Relaxed crystal structures

SrCuPdAlS4 (I-4), relaxed in HSE06:
{"group": "I-4", "cell": {"a": 6.485, "c": 7.589}, "sites": [["Sr", "2a", 0, 0, 0], ["Al", "2b", 0, 0, 0.5], ["Pd", "2c", 0, 0.5, 0.25], ["Cu", "2d", 0, 0.5, 0.75], ["S", "8g", 0.2007, 0.1955, 0.6782]]}

NaBaPdAlS4 (I-4), relaxed in HSE06:
{"group": "I-4", "cell": {"a": 6.871, "c": 7.664}, "sites": [["Ba", "2a", 0, 0, 0], ["Al", "2b", 0, 0, 0.5], ["Pd", "2c", 0, 0.5, 0.25], ["Na", "2d", 0, 0.5, 0.75], ["S", "8g", 0.2134, 0.1698, 0.669]]}

LiBaPdAlS4 (I-4), relaxed in HSE06:
{"group": "I-4", "cell": {"a": 6.634, "c": 7.837}, "sites": [["Ba", "2a", 0, 0, 0], ["Al", "2b", 0, 0, 0.5], ["Pd", "2c", 0, 0.5, 0.25], ["Li", "2d", 0, 0.5, 0.75], ["S", "8g", 0.2051, 0.1843, 0.6722]]}

KHgPdAlS4 (I-4), relaxed in HSE06:
{"group": "I-4", "cell": {"a": 7.372, "c": 6.6}, "sites": [["Hg", "2a", 0, 0, 0], ["Al", "2b", 0, 0, 0.5], ["Pd", "2c", 0, 0.5, 0.25], ["K", "2d", 0, 0.5, 0.75], ["S", "8g", 0.2073, 0.1249, 0.7192]]}

NaBaMnAlS4 (I-4), relaxed in HSE06:
{"group": "I-4", "cell": {"a": 6.836, "c": 8.225}, "sites": [["Ba", "2a", 0, 0, 0], ["Al", "2b", 0, 0, 0.5], ["Mn", "2c", 0, 0.5, 0.25], ["Na", "2d", 0, 0.5, 0.75], ["S", "8g", 0.2124, 0.1761, 0.6505]]}

BaAgMnAlS4 (I-4), relaxed in HSE06:
{"group": "I-4", "cell": {"a": 6.708, "c": 8.303}, "sites": [["Ba", "2a", 0, 0, 0], ["Al", "2b", 0, 0, 0.5], ["Mn", "2c", 0, 0.5, 0.25], ["Ag", "2d", 0, 0.5, 0.75], ["S", "8g", 0.206, 0.1842, 0.6536]]}

NaSrPdAlS4 (I-4), relaxed in HSE06:
{"group": "I-4", "cell": {"a": 6.834, "c": 7.341}, "sites": [["Sr", "2a", 0, 0, 0], ["Al", "2b", 0, 0, 0.5], ["Pd", "2c", 0, 0.5, 0.25], ["Na", "2d", 0, 0.5, 0.75], ["S", "8g", 0.2118, 0.172, 0.6774]]}

BaAgHgAlS4 (I-4), relaxed in HSE06:
{"group": "I-4", "cell": {"a": 6.821, "c": 8.293}, "sites": [["Ba", "2a", 0, 0, 0], ["Al", "2b", 0, 0, 0.5], ["Hg", "2c", 0, 0.5, 0.25], ["Ag", "2d", 0, 0.5, 0.75], ["S", "8g", 0.1959, 0.192, 0.6504]]}
